Relaxed structures from a DFT study of these cases:
- Mo(CO)6 adsorbed on a full inhibitor layer of CF3COOH (bound by CF3COOH + NH2* → C2O2F3* + NH3; 3.4 per nm²) on amorphous Si3N4 with 4.3 NH2 and 4.3 NH per nm²
- the reaction [C2F3O2]* + Mo(CO)6 → [C2F3O2]Mo(CO)5* + CO at a full inhibitor layer of CF3COOH (bound by CF3COOH + NH2* → C2O2F3* + NH3; 3.4 per nm²) on amorphous Si3N4 with 4.3 NH2 and 4.3 NH per nm²
- the reaction Mo(CO)6 → Mo(CO)5* + CO at a full inhibitor layer of CF3COOH (bound by CF3COOH + NH2* → C2O2F3* + NH3; 3.4 per nm²) on amorphous Si3N4 with 4.3 NH2 and 4.3 NH per nm²
- the reaction Mo(CO)6 → MoC6O6(NH2)* (in which the surface's Si-N bond parts, with what it took from the surface in brackets) at a full inhibitor layer of CF3COOH (bound by CF3COOH + NH2* → C2O2F3* + NH3; 3.4 per nm²) on amorphous Si3N4 with 4.3 NH2 and 4.3 NH per nm²
- Mo(CO)6 adsorbed on a full inhibitor layer of CF3COOH (bound by CF3COOH + NH2* → C2O2F3* + NH3; 3.4 per nm²), less one molecule per cell, on amorphous Si3N4 with 4.3 NH2 and 4.3 NH per nm²
- the reaction Mo(CO)6 → Mo(CO)5* + CO at a full inhibitor layer of CF3COOH (bound by CF3COOH + NH2* → C2O2F3* + NH3; 3.4 per nm²), less one molecule per cell, on amorphous Si3N4 with 4.3 NH2 and 4.3 NH per nm²
- the reaction [C2F3O2]* + Mo(CO)6 → [C2F3O2]Mo(CO)5* + CO at a full inhibitor layer of CF3COOH (bound by CF3COOH + NH2* → C2O2F3* + NH3; 3.4 per nm²), less one molecule per cell, on amorphous Si3N4 with 4.3 NH2 and 4.3 NH per nm²
- the reaction Mo(CO)6 → MoC6O6(NH2)* (in which the surface's Si-N bond parts, with what it took from the surface in brackets) at a full inhibitor layer of CF3COOH (bound by CF3COOH + NH2* → C2O2F3* + NH3; 3.4 per nm²), less one molecule per cell, on amorphous Si3N4 with 4.3 NH2 and 4.3 NH per nm²

They can include metastable forms and reference structures, such as a clean host or a free molecule. Learned potentials proposed many of the starting structures, and made any amorphous part.

A slab (C12F9H22MoN43O12Si31), relaxed in r2SCAN+rVV10 with the first 39 atoms held:
130
Lattice="10.7284 0 0 0.5929 10.8538 0 0 0 27.5" pbc="T T F"
H 2.188 4.547 6
H 5.754 2.33 6.18
H 10.494 4.261 6.169
H 3.997 7.335 6.398
H 6.981 8.052 6.417
H 3.483 2.948 6.589
H 6.258 10.457 6.727
H 5.228 4.859 6.786
Si 1.007 4.577 6.898
H 1.956 8.568 7.009
H 10.335 1.802 7.178
N 3.734 6.919 7.282
Si 5.192 1.868 7.478
N 3.711 2.662 7.536
N 8.811 6.255 7.483
H 2.967 10.382 7.474
N 5.474 0.144 7.553
H 8.732 0.884 7.605
H 11.187 8.916 7.608
N 0.959 6.191 7.706
Si 7.428 7.49 7.714
N 8.138 0.096 7.828
Si 4.791 5.75 7.882
Si 2.231 7.385 7.867
N 10.335 8.554 8.019
N 1.193 3.546 8.275
Si 10.277 6.88 8.401
N 3.258 10.443 8.433
Si 10.619 2.415 8.501
N 6.178 6.616 8.522
Si 6.697 0.455 8.707
N 6.376 2.136 8.839
Si 2.889 3.427 8.774
Si 9.291 9.658 8.783
Si 8.696 4.95 8.914
N 7.897 8.588 8.904
N 9.094 3.269 8.985
N 3.942 4.813 9.137
N 2.371 7.853 9.543
Si 2.263 0.797 9.612
N 0.541 1.136 9.556
Si 3.483 9.263 9.634
Si 7.499 3.025 9.847
N 9.799 5.961 9.79
N 7.274 4.739 9.894
N 3.082 2.262 9.992
N 4.979 8.638 10.029
Si 6.64 8.916 10.037
Si 6.42 6.195 10.212
N 7.1 10.529 10.341
N 9.642 10.521 10.314
Si 3.928 5.099 10.827
N 3.423 10.565 10.806
Si 10.527 0.256 10.889
Si 1.951 7.082 11.107
N 7.055 7.577 11.074
N 5.01 6.294 11.244
N 2.299 5.351 11.283
N 7.798 2.457 11.465
Si 10.028 5.756 11.457
Si 8.418 10.35 11.511
Si 3.683 2.446 11.606
N 4.65 3.797 11.597
Si 4.682 7.944 11.635
N 0.962 9.672 11.602
N 10.518 4.115 11.815
N 11.098 7.063 11.753
N 4.75 1.261 12.219
N 3.022 7.993 12.152
N 10.503 1.355 12.258
Si 9.429 2.76 12.293
Si 1.441 4.221 12.29
Si 4.386 10.705 12.255
Si 10.629 8.581 12.44
N 8.944 8.864 12.371
N 2.221 2.701 12.545
H 5.034 4.049 12.504
N 8.736 6.031 12.546
Si 7.937 7.503 12.495
Si 6.455 1.78 12.578
N 5.275 9.269 12.607
N 7.4 0.393 12.9
Si 2.128 9.364 12.851
Si 1.293 1.378 13.163
H 8.509 5.312 13.228
N 2.94 10.831 13.303
H 5.473 9.146 13.591
H 7.883 10.686 13.732
N 6.191 2.821 13.885
N 9.047 3.208 13.899
O 1.327 4.866 13.881
O 7.029 7.626 13.937
N 0.846 8.829 13.875
H 6.809 3.564 14.168
O 3.523 5.19 14.336
H 5.303 2.831 14.364
H 9.794 3.649 14.42
H 8.59 2.533 14.497
C 2.361 5.171 14.641
H 0.908 8.218 14.674
O 0.815 1.671 14.76
O 6.961 5.535 14.811
C 6.714 6.707 14.835
O 5.209 0.05 15.227
F 4.827 7.954 15.563
C 1.703 1.713 15.745
O 2.855 2.037 15.674
F 0.963 6.519 16.021
C 5.945 7.351 16.011
C 1.868 5.519 16.067
C 5.577 0.523 16.204
F 1.255 4.458 16.62
F 6.705 8.292 16.599
O 8.157 3.438 16.844
F 2.865 5.895 16.847
F 5.614 6.45 16.917
F 1.419 10.755 16.962
C 1.059 1.218 17.059
C 7.475 2.611 17.237
F 10.619 1.833 17.295
O 9.182 9.874 17.768
C 8.34 10.637 17.88
Mo 6.24 1.17 18.02
F 1.865 1.429 18.096
C 4.795 2.641 18.118
O 4.041 3.492 18.182
C 5.553 10.631 18.827
O 4.831 9.855 19.25
C 6.881 1.647 19.918
O 7.233 1.889 20.975

A slab (C6F9H22N43O6Si31), relaxed in r2SCAN+rVV10 with the first 39 atoms held:
117
Lattice="10.7284 0 0 0.5929 10.8538 0 0 0 25" pbc="T T F"
H 2.188 4.547 6
H 5.754 2.33 6.18
H 10.494 4.261 6.169
H 3.997 7.335 6.398
H 6.981 8.052 6.418
H 3.483 2.948 6.589
H 6.258 10.457 6.727
H 5.228 4.859 6.786
Si 1.007 4.577 6.898
H 1.956 8.568 7.009
H 10.335 1.802 7.179
N 3.734 6.919 7.282
Si 5.192 1.868 7.478
N 3.711 2.662 7.536
N 8.811 6.255 7.483
H 2.967 10.382 7.474
N 5.474 0.144 7.553
H 8.732 0.884 7.606
H 11.187 8.916 7.608
N 0.959 6.191 7.706
Si 7.428 7.49 7.714
N 8.138 0.096 7.828
Si 4.791 5.75 7.882
Si 2.231 7.385 7.867
N 10.335 8.554 8.019
N 1.193 3.546 8.275
Si 10.277 6.88 8.401
N 3.258 10.443 8.433
Si 10.619 2.415 8.501
N 6.178 6.616 8.522
Si 6.697 0.455 8.707
N 6.376 2.136 8.839
Si 2.889 3.427 8.774
Si 9.291 9.658 8.783
Si 8.696 4.95 8.914
N 7.897 8.588 8.904
N 9.094 3.269 8.985
N 3.942 4.813 9.137
N 2.371 7.853 9.543
Si 2.261 0.797 9.611
N 0.539 1.137 9.557
Si 3.481 9.263 9.636
Si 7.497 3.026 9.85
N 9.801 5.958 9.791
N 7.274 4.74 9.893
N 3.084 2.259 9.989
N 4.977 8.642 10.032
Si 6.639 8.917 10.035
Si 6.418 6.195 10.212
N 7.098 10.53 10.342
N 9.64 10.521 10.316
Si 3.931 5.096 10.826
N 3.415 10.565 10.808
Si 10.524 0.259 10.891
Si 1.953 7.08 11.105
N 7.051 7.579 11.074
N 5.009 6.293 11.243
N 2.298 5.349 11.272
N 7.795 2.463 11.471
Si 10.029 5.756 11.459
Si 8.415 10.348 11.513
Si 3.685 2.444 11.603
N 4.658 3.791 11.588
Si 4.683 7.943 11.636
N 0.961 9.676 11.606
N 10.522 4.121 11.84
N 11.099 7.063 11.751
N 4.748 1.258 12.226
N 3.021 7.993 12.152
N 10.499 1.357 12.26
Si 9.426 2.762 12.306
Si 1.451 4.225 12.293
Si 4.379 10.706 12.254
Si 10.629 8.58 12.437
N 8.945 8.862 12.369
N 2.223 2.699 12.538
H 5.027 4.042 12.502
N 8.733 6.029 12.543
Si 7.936 7.501 12.492
Si 6.455 1.783 12.585
N 5.269 9.272 12.613
N 7.394 0.391 12.9
Si 2.125 9.363 12.854
Si 1.294 1.382 13.165
H 8.516 5.318 13.237
N 2.936 10.833 13.311
H 5.442 9.129 13.6
H 7.923 10.703 13.75
N 6.18 2.821 13.889
N 9.036 3.213 13.913
O 1.407 4.878 13.888
O 7.018 7.617 13.919
N 0.843 8.819 13.875
H 6.81 3.54 14.207
O 3.634 5.175 14.176
H 5.312 2.79 14.405
H 9.792 3.648 14.426
H 8.588 2.534 14.514
C 2.5 5.162 14.573
O 0.78 1.723 14.739
H 0.923 8.185 14.655
O 7.052 5.581 14.921
C 6.746 6.737 14.871
F 4.757 7.862 15.497
C 1.586 2.049 15.738
O 2.737 2.38 15.671
C 2.159 5.555 16.029
C 5.939 7.433 15.991
F 1.911 6.884 16.08
F 6.601 8.51 16.441
F 1.064 4.927 16.477
F 3.167 5.294 16.844
F 10.348 2.519 17.003
F 5.708 6.617 17.001
C 0.826 1.935 17.079
F 0.639 0.639 17.372
F 1.51 2.499 18.065

A slab (C6F9H22N43O6Si31), relaxed in r2SCAN+rVV10 with the first 39 atoms held:
117
Lattice="10.7284 0 0 0.5929 10.8538 0 0 0 25" pbc="T T F"
H 2.188 4.547 6
H 5.754 2.33 6.18
H 10.494 4.261 6.169
H 3.997 7.335 6.398
H 6.981 8.052 6.418
H 3.483 2.948 6.589
H 6.258 10.457 6.727
H 5.228 4.859 6.786
Si 1.007 4.577 6.898
H 1.956 8.568 7.009
H 10.335 1.802 7.179
N 3.734 6.919 7.282
Si 5.192 1.868 7.478
N 3.711 2.662 7.536
N 8.811 6.255 7.483
H 2.967 10.382 7.474
N 5.474 0.144 7.553
H 8.732 0.884 7.606
H 11.187 8.916 7.608
N 0.959 6.191 7.706
Si 7.428 7.49 7.714
N 8.138 0.096 7.828
Si 4.791 5.75 7.882
Si 2.231 7.385 7.867
N 10.335 8.554 8.019
N 1.193 3.546 8.275
Si 10.277 6.88 8.401
N 3.258 10.443 8.433
Si 10.619 2.415 8.501
N 6.178 6.616 8.522
Si 6.697 0.455 8.707
N 6.376 2.136 8.839
Si 2.889 3.427 8.774
Si 9.291 9.658 8.783
Si 8.696 4.95 8.914
N 7.897 8.588 8.904
N 9.094 3.269 8.985
N 3.942 4.813 9.137
N 2.371 7.853 9.543
Si 2.261 0.797 9.612
N 0.54 1.139 9.561
Si 3.481 9.264 9.635
Si 7.498 3.026 9.85
N 9.8 5.959 9.791
N 7.274 4.739 9.893
N 3.086 2.259 9.989
N 4.977 8.641 10.03
Si 6.638 8.917 10.036
Si 6.418 6.195 10.212
N 7.099 10.529 10.341
N 9.641 10.523 10.315
Si 3.93 5.096 10.826
N 3.414 10.564 10.808
Si 10.525 0.258 10.894
Si 1.952 7.081 11.104
N 7.051 7.578 11.074
N 5.009 6.294 11.242
N 2.297 5.349 11.27
N 7.793 2.462 11.471
Si 10.028 5.754 11.459
Si 8.416 10.347 11.51
Si 3.687 2.444 11.603
N 4.655 3.795 11.596
Si 4.682 7.943 11.635
N 0.962 9.672 11.604
N 10.518 4.115 11.828
N 11.098 7.062 11.752
N 4.748 1.255 12.22
N 3.02 7.993 12.151
N 10.499 1.354 12.268
Si 9.424 2.761 12.306
Si 1.447 4.22 12.284
Si 4.379 10.704 12.254
Si 10.627 8.579 12.435
N 8.946 8.861 12.365
N 2.223 2.701 12.534
H 5.024 4.046 12.511
N 8.734 6.03 12.545
Si 7.937 7.502 12.492
Si 6.454 1.778 12.584
N 5.269 9.27 12.611
N 7.394 0.387 12.897
Si 2.126 9.363 12.854
Si 1.298 1.383 13.166
H 8.505 5.309 13.226
N 2.936 10.831 13.31
H 5.451 9.13 13.598
H 7.927 10.701 13.749
N 6.172 2.799 13.899
N 9.031 3.223 13.91
O 1.372 4.902 13.864
O 7.038 7.636 13.931
N 0.839 8.828 13.874
H 6.779 3.541 14.208
O 3.566 5.365 14.185
H 5.302 2.753 14.409
H 9.791 3.648 14.426
H 8.566 2.554 14.509
C 2.413 5.368 14.524
O 0.82 1.767 14.741
H 0.888 8.246 14.695
O 6.909 5.551 14.812
C 6.701 6.73 14.836
O 2.866 2.235 15.602
F 5.08 8.304 15.6
C 1.683 2.073 15.702
C 2.002 5.959 15.896
F 0.677 6.128 16.009
C 6.002 7.419 16.03
F 2.58 7.155 16.067
F 6.914 8.099 16.741
F 5.412 6.539 16.818
F 10.746 3.229 16.919
F 2.408 5.15 16.876
C 0.92 2.233 17.036
F 0.256 1.11 17.335
F 1.742 2.522 18.032

A slab (C12F9H22MoN43O12Si31), relaxed in r2SCAN+rVV10 with the first 39 atoms held:
130
Lattice="10.7284 0 0 0.5929 10.8538 0 0 0 27.5" pbc="T T F"
H 2.188 4.547 6
H 5.754 2.33 6.18
H 10.494 4.261 6.169
H 3.997 7.335 6.398
H 6.981 8.052 6.417
H 3.483 2.948 6.589
H 6.258 10.457 6.727
H 5.228 4.859 6.786
Si 1.007 4.577 6.898
H 1.956 8.568 7.009
H 10.335 1.802 7.178
N 3.734 6.919 7.282
Si 5.192 1.868 7.478
N 3.711 2.662 7.536
N 8.811 6.255 7.483
H 2.967 10.382 7.474
N 5.474 0.144 7.553
H 8.732 0.884 7.605
H 11.187 8.916 7.608
N 0.959 6.191 7.706
Si 7.428 7.49 7.714
N 8.138 0.096 7.828
Si 4.791 5.75 7.882
Si 2.231 7.385 7.867
N 10.335 8.554 8.019
N 1.193 3.546 8.275
Si 10.277 6.88 8.401
N 3.258 10.443 8.433
Si 10.619 2.415 8.501
N 6.178 6.616 8.522
Si 6.697 0.455 8.707
N 6.376 2.136 8.839
Si 2.889 3.427 8.774
Si 9.291 9.658 8.783
Si 8.696 4.95 8.914
N 7.897 8.588 8.904
N 9.094 3.269 8.985
N 3.942 4.813 9.137
N 2.371 7.853 9.543
Si 2.27 0.8 9.613
N 0.548 1.141 9.557
Si 3.482 9.264 9.636
Si 7.493 3.028 9.847
N 9.798 5.963 9.787
N 7.273 4.74 9.893
N 3.096 2.266 9.996
N 4.978 8.639 10.03
Si 6.637 8.917 10.035
Si 6.418 6.197 10.213
N 7.098 10.53 10.341
N 9.641 10.527 10.308
Si 3.925 5.099 10.825
N 3.433 10.57 10.804
Si 10.528 0.255 10.885
Si 1.953 7.085 11.107
N 7.047 7.58 11.077
N 5.006 6.295 11.242
N 2.298 5.351 11.283
N 7.772 2.466 11.474
Si 10.029 5.761 11.453
Si 8.42 10.342 11.504
Si 3.67 2.451 11.621
N 4.646 3.807 11.643
Si 4.683 7.948 11.637
N 0.965 9.669 11.591
N 11.099 7.065 11.747
N 10.512 4.117 11.798
N 4.743 1.268 12.238
N 3.023 7.997 12.15
N 10.484 1.355 12.251
Si 9.425 2.766 12.287
Si 1.431 4.222 12.287
Si 4.376 10.705 12.264
Si 10.63 8.583 12.437
N 8.947 8.862 12.356
N 2.203 2.699 12.537
N 8.741 6.037 12.539
Si 7.937 7.507 12.494
Si 6.454 1.753 12.582
H 4.895 4.15 12.566
N 5.27 9.271 12.619
N 7.394 0.377 12.892
Si 2.123 9.367 12.853
Si 1.272 1.378 13.167
H 8.487 5.305 13.196
N 2.926 10.839 13.294
H 5.422 9.141 13.613
H 7.929 10.688 13.742
N 9.043 3.234 13.886
O 1.312 4.868 13.872
O 7.05 7.627 13.945
N 0.843 8.837 13.865
N 6.231 2.708 14.038
H 6.778 3.563 14.076
H 5.258 2.95 14.199
O 3.51 5.118 14.346
H 9.788 3.715 14.376
H 8.659 2.535 14.515
O 6.739 5.467 14.535
C 2.345 5.155 14.643
O 0.768 1.68 14.746
C 6.632 6.646 14.729
H 0.876 8.288 14.709
O 5.084 10.463 15.536
O 2.814 2.171 15.559
F 4.724 7.718 15.555
C 1.673 1.838 15.709
C 5.259 0.415 15.83
C 8.12 0.546 15.931
O 9.531 10.593 15.862
F 0.932 6.548 15.956
C 5.899 7.203 15.967
C 1.843 5.557 16.052
Mo 6.607 1.847 16.299
F 6.606 8.175 16.55
F 1.229 4.513 16.631
C 7.887 3.395 16.734
F 2.828 5.966 16.823
F 5.667 6.248 16.848
O 8.569 4.275 17
C 1.077 1.49 17.089
C 5.123 3.042 17.082
F 0.967 0.155 17.18
F 10.588 2.024 17.244
O 4.367 3.663 17.671
C 6.782 1.166 18.134
F 1.863 1.92 18.064
C 4.141 9.322 18.463
O 4.433 10.385 18.693
O 6.891 0.751 19.201

A slab (C11F9H22MoN43O11Si31), relaxed in r2SCAN+rVV10 with the first 39 atoms held:
128
Lattice="10.7284 0 0 0.5929 10.8538 0 0 0 27.5" pbc="T T F"
H 2.188 4.547 6
H 5.754 2.33 6.18
H 10.494 4.261 6.169
H 3.997 7.335 6.398
H 6.981 8.052 6.417
H 3.483 2.948 6.589
H 6.258 10.457 6.727
H 5.228 4.859 6.786
Si 1.007 4.577 6.898
H 1.956 8.568 7.009
H 10.335 1.802 7.178
N 3.734 6.919 7.282
Si 5.192 1.868 7.478
N 3.711 2.662 7.536
N 8.811 6.255 7.483
H 2.967 10.382 7.474
N 5.474 0.144 7.553
H 8.732 0.884 7.605
H 11.187 8.916 7.608
N 0.959 6.191 7.706
Si 7.428 7.49 7.714
N 8.138 0.096 7.828
Si 4.791 5.75 7.882
Si 2.231 7.385 7.867
N 10.335 8.554 8.019
N 1.193 3.546 8.275
Si 10.277 6.88 8.401
N 3.258 10.443 8.433
Si 10.619 2.415 8.501
N 6.178 6.616 8.522
Si 6.697 0.455 8.707
N 6.376 2.136 8.839
Si 2.889 3.427 8.774
Si 9.291 9.658 8.783
Si 8.696 4.95 8.914
N 7.897 8.588 8.904
N 9.094 3.269 8.985
N 3.942 4.813 9.137
N 2.371 7.853 9.543
Si 2.27 0.8 9.613
N 0.548 1.141 9.557
Si 3.482 9.264 9.636
Si 7.492 3.028 9.847
N 9.798 5.963 9.787
N 7.273 4.74 9.893
N 3.097 2.266 9.995
N 4.978 8.64 10.031
Si 6.637 8.917 10.035
Si 6.418 6.197 10.213
N 7.098 10.53 10.341
N 9.641 10.528 10.307
Si 3.925 5.099 10.825
N 3.432 10.569 10.804
Si 10.528 0.256 10.885
Si 1.953 7.085 11.108
N 7.046 7.58 11.077
N 5.005 6.295 11.241
N 2.298 5.35 11.283
N 7.771 2.466 11.474
Si 10.03 5.761 11.452
Si 8.42 10.342 11.504
Si 3.671 2.45 11.62
N 4.646 3.807 11.643
Si 4.683 7.948 11.638
N 0.965 9.669 11.59
N 11.1 7.065 11.747
N 10.512 4.116 11.798
N 4.743 1.267 12.237
N 3.023 7.997 12.15
N 10.484 1.355 12.251
Si 9.424 2.766 12.287
Si 1.43 4.222 12.287
Si 4.375 10.705 12.264
Si 10.63 8.583 12.437
N 8.948 8.862 12.354
N 2.203 2.698 12.535
N 8.742 6.038 12.539
Si 7.938 7.507 12.494
Si 6.453 1.752 12.582
H 4.897 4.15 12.565
N 5.269 9.271 12.623
N 7.394 0.376 12.892
Si 2.123 9.368 12.853
Si 1.272 1.379 13.167
H 8.486 5.303 13.192
N 2.927 10.84 13.295
H 5.419 9.139 13.617
H 7.928 10.687 13.742
N 9.04 3.236 13.885
O 1.31 4.867 13.872
O 7.054 7.627 13.946
N 0.842 8.839 13.865
N 6.226 2.703 14.039
H 6.767 3.561 14.08
H 5.25 2.938 14.2
O 3.508 5.127 14.344
H 9.786 3.714 14.377
H 8.651 2.539 14.514
O 6.721 5.466 14.513
C 2.343 5.158 14.641
O 0.769 1.681 14.746
C 6.631 6.643 14.723
H 0.873 8.294 14.711
O 2.81 2.197 15.555
F 4.742 7.717 15.589
O 5.05 10.466 15.629
C 1.674 1.849 15.707
C 5.239 0.418 15.877
C 8.112 0.545 15.929
O 9.525 10.595 15.859
F 0.935 6.557 15.955
C 5.922 7.194 15.977
C 1.84 5.56 16.051
Mo 6.606 1.852 16.304
F 1.22 4.52 16.628
F 6.642 8.158 16.555
C 7.886 3.4 16.721
F 2.827 5.963 16.824
F 5.699 6.233 16.854
O 8.568 4.282 16.987
C 1.085 1.491 17.088
C 5.128 3.056 17.085
F 0.955 0.16 17.167
F 10.605 2.043 17.256
O 4.379 3.68 17.679
C 6.805 1.191 18.144
F 1.884 1.903 18.06
O 6.917 0.789 19.216

A slab (C6F9H22N43O6Si31), relaxed in r2SCAN+rVV10 with the first 39 atoms held:
117
Lattice="10.7284 0 0 0.5929 10.8538 0 0 0 25" pbc="T T F"
H 2.188 4.547 6
H 5.754 2.33 6.18
H 10.494 4.261 6.169
H 3.997 7.335 6.398
H 6.981 8.052 6.418
H 3.483 2.948 6.589
H 6.258 10.457 6.727
H 5.228 4.859 6.786
Si 1.007 4.577 6.898
H 1.956 8.568 7.009
H 10.335 1.802 7.179
N 3.734 6.919 7.282
Si 5.192 1.868 7.478
N 3.711 2.662 7.536
N 8.811 6.255 7.483
H 2.967 10.382 7.474
N 5.474 0.144 7.553
H 8.732 0.884 7.606
H 11.187 8.916 7.608
N 0.959 6.191 7.706
Si 7.428 7.49 7.714
N 8.138 0.096 7.828
Si 4.791 5.75 7.882
Si 2.231 7.385 7.867
N 10.335 8.554 8.019
N 1.193 3.546 8.275
Si 10.277 6.88 8.401
N 3.258 10.443 8.433
Si 10.619 2.415 8.501
N 6.178 6.616 8.522
Si 6.697 0.455 8.707
N 6.376 2.136 8.839
Si 2.889 3.427 8.774
Si 9.291 9.658 8.783
Si 8.696 4.95 8.914
N 7.897 8.588 8.904
N 9.094 3.269 8.985
N 3.942 4.813 9.137
N 2.371 7.853 9.543
Si 2.261 0.797 9.611
N 0.539 1.137 9.557
Si 3.481 9.264 9.636
Si 7.497 3.026 9.85
N 9.801 5.958 9.791
N 7.274 4.74 9.893
N 3.083 2.259 9.99
N 4.978 8.642 10.032
Si 6.639 8.918 10.036
Si 6.418 6.195 10.212
N 7.099 10.53 10.342
N 9.64 10.521 10.315
Si 3.931 5.095 10.826
N 3.415 10.565 10.808
Si 10.524 0.259 10.891
Si 1.953 7.08 11.105
N 7.051 7.579 11.074
N 5.009 6.293 11.243
N 2.298 5.349 11.272
N 7.795 2.463 11.471
Si 10.03 5.756 11.459
Si 8.416 10.348 11.512
Si 3.685 2.444 11.603
N 4.658 3.791 11.589
Si 4.683 7.943 11.636
N 0.961 9.676 11.606
N 10.523 4.121 11.841
N 11.099 7.063 11.751
N 4.748 1.257 12.226
N 3.021 7.993 12.152
N 10.498 1.357 12.26
Si 9.426 2.762 12.306
Si 1.452 4.225 12.293
Si 4.379 10.706 12.255
Si 10.629 8.58 12.437
N 8.945 8.862 12.368
N 2.223 2.699 12.539
H 5.025 4.043 12.503
N 8.733 6.03 12.543
Si 7.936 7.502 12.492
Si 6.455 1.783 12.585
N 5.269 9.271 12.614
N 7.395 0.391 12.899
Si 2.125 9.362 12.855
Si 1.293 1.382 13.165
H 8.512 5.315 13.233
N 2.936 10.833 13.312
H 5.439 9.128 13.601
H 7.926 10.704 13.75
N 6.179 2.817 13.892
N 9.034 3.216 13.912
O 1.409 4.879 13.888
O 7.022 7.621 13.922
N 0.843 8.819 13.876
H 6.804 3.542 14.206
O 3.635 5.189 14.173
H 5.309 2.787 14.403
H 9.79 3.65 14.426
H 8.582 2.54 14.514
C 2.501 5.17 14.571
O 0.777 1.724 14.737
H 0.922 8.187 14.657
O 7.028 5.572 14.899
C 6.741 6.734 14.865
F 4.794 7.918 15.516
C 1.575 2.064 15.738
O 2.726 2.396 15.675
C 2.163 5.567 16.027
C 5.957 7.43 16.001
F 1.956 6.903 16.079
F 1.046 4.972 16.467
F 6.66 8.466 16.482
F 3.158 5.273 16.846
F 10.333 2.563 16.983
F 5.69 6.596 16.987
C 0.804 1.967 17.075
F 0.602 0.676 17.378
F 1.486 2.534 18.06

A slab (C12F9H22MoN43O12Si31), relaxed in r2SCAN+rVV10 with the first 39 atoms held:
130
Lattice="10.7284 0 0 0.5929 10.8538 0 0 0 27.5" pbc="T T F"
H 2.188 4.547 6
H 5.754 2.33 6.18
H 10.494 4.261 6.169
H 3.997 7.335 6.398
H 6.981 8.052 6.417
H 3.483 2.948 6.589
H 6.258 10.457 6.727
H 5.228 4.859 6.786
Si 1.007 4.577 6.898
H 1.956 8.568 7.009
H 10.335 1.802 7.178
N 3.734 6.919 7.282
Si 5.192 1.868 7.478
N 3.711 2.662 7.536
N 8.811 6.255 7.483
H 2.967 10.382 7.474
N 5.474 0.144 7.553
H 8.732 0.884 7.605
H 11.187 8.916 7.608
N 0.959 6.191 7.706
Si 7.428 7.49 7.714
N 8.138 0.096 7.828
Si 4.791 5.75 7.882
Si 2.231 7.385 7.867
N 10.335 8.554 8.019
N 1.193 3.546 8.275
Si 10.277 6.88 8.401
N 3.258 10.443 8.433
Si 10.619 2.415 8.501
N 6.178 6.616 8.522
Si 6.697 0.455 8.707
N 6.376 2.136 8.839
Si 2.889 3.427 8.774
Si 9.291 9.658 8.783
Si 8.696 4.95 8.914
N 7.897 8.588 8.904
N 9.094 3.269 8.985
N 3.942 4.813 9.137
N 2.371 7.853 9.543
Si 2.236 0.795 9.612
N 0.522 1.116 9.588
Si 3.471 9.265 9.629
Si 7.498 3.029 9.848
N 9.803 5.966 9.8
N 7.271 4.741 9.883
N 3.068 2.254 9.989
N 4.975 8.674 10.008
Si 6.636 8.925 10.021
Si 6.399 6.185 10.202
N 7.126 10.534 10.323
N 9.708 10.451 10.343
Si 3.914 5.102 10.822
N 3.344 10.545 10.819
Si 10.54 0.241 10.995
Si 1.958 7.097 11.11
N 6.979 7.584 11.075
N 4.985 6.302 11.211
N 2.283 5.371 11.259
N 7.815 2.475 11.462
Si 10.025 5.771 11.474
Si 8.418 10.336 11.497
Si 3.696 2.465 11.59
N 4.675 3.803 11.552
Si 4.719 7.952 11.612
N 11.108 7.085 11.775
N 10.539 4.163 11.899
N 0.866 9.704 12.042
N 3.039 8.024 12.113
N 4.781 1.271 12.154
Si 4.401 10.742 12.221
N 10.529 1.413 12.274
Si 9.434 2.795 12.324
Si 1.474 4.272 12.335
N 8.862 8.838 12.281
H 5.049 4.047 12.468
N 8.694 6.036 12.521
Si 7.868 7.493 12.491
Si 10.495 8.497 12.523
Si 6.478 1.785 12.565
N 2.256 2.748 12.559
N 5.256 9.298 12.592
N 7.401 0.384 12.873
Si 2.28 9.378 12.952
Si 1.328 1.437 13.191
H 8.52 5.338 13.243
N 2.418 0.072 13.298
H 5.582 9.2 13.544
H 8.031 10.772 13.769
N 6.162 2.81 13.865
N 8.995 3.245 13.913
O 1.544 4.925 13.933
O 3.773 5.291 13.867
O 7.015 7.673 13.929
H 6.765 3.544 14.198
O 10.524 8.24 14.179
H 5.313 2.72 14.404
H 9.718 3.708 14.446
H 8.546 2.566 14.515
C 2.728 5.21 14.457
N 1.886 8.847 14.592
O 0.723 1.758 14.729
O 6.647 5.61 14.787
C 6.621 6.8 14.855
C 0.712 8.487 15.121
H 2.594 9.057 15.286
F 5.048 8.375 15.641
C 1.427 2.203 15.767
O 2.607 2.39 15.798
O 8.809 10.769 15.853
C 2.725 5.479 15.975
C 6.074 7.591 16.067
F 3.014 6.775 16.174
O 9.014 6.151 16.386
C 9.52 10.013 16.353
F 1.55 5.215 16.536
F 10.375 3.533 16.587
F 3.671 4.765 16.57
F 7.002 8.409 16.565
C 9.583 7.085 16.74
C 0.47 2.528 16.948
F 5.643 6.791 17.017
Mo 10.766 8.666 17.218
F 10.417 1.49 17.255
C 1.585 9.949 17.433
O 2.553 10.574 17.459
F 1.15 2.89 18.019
C 1.22 7.391 18.315
O 1.851 6.747 19.018
C 9.878 9.132 18.987
O 9.342 9.433 19.953
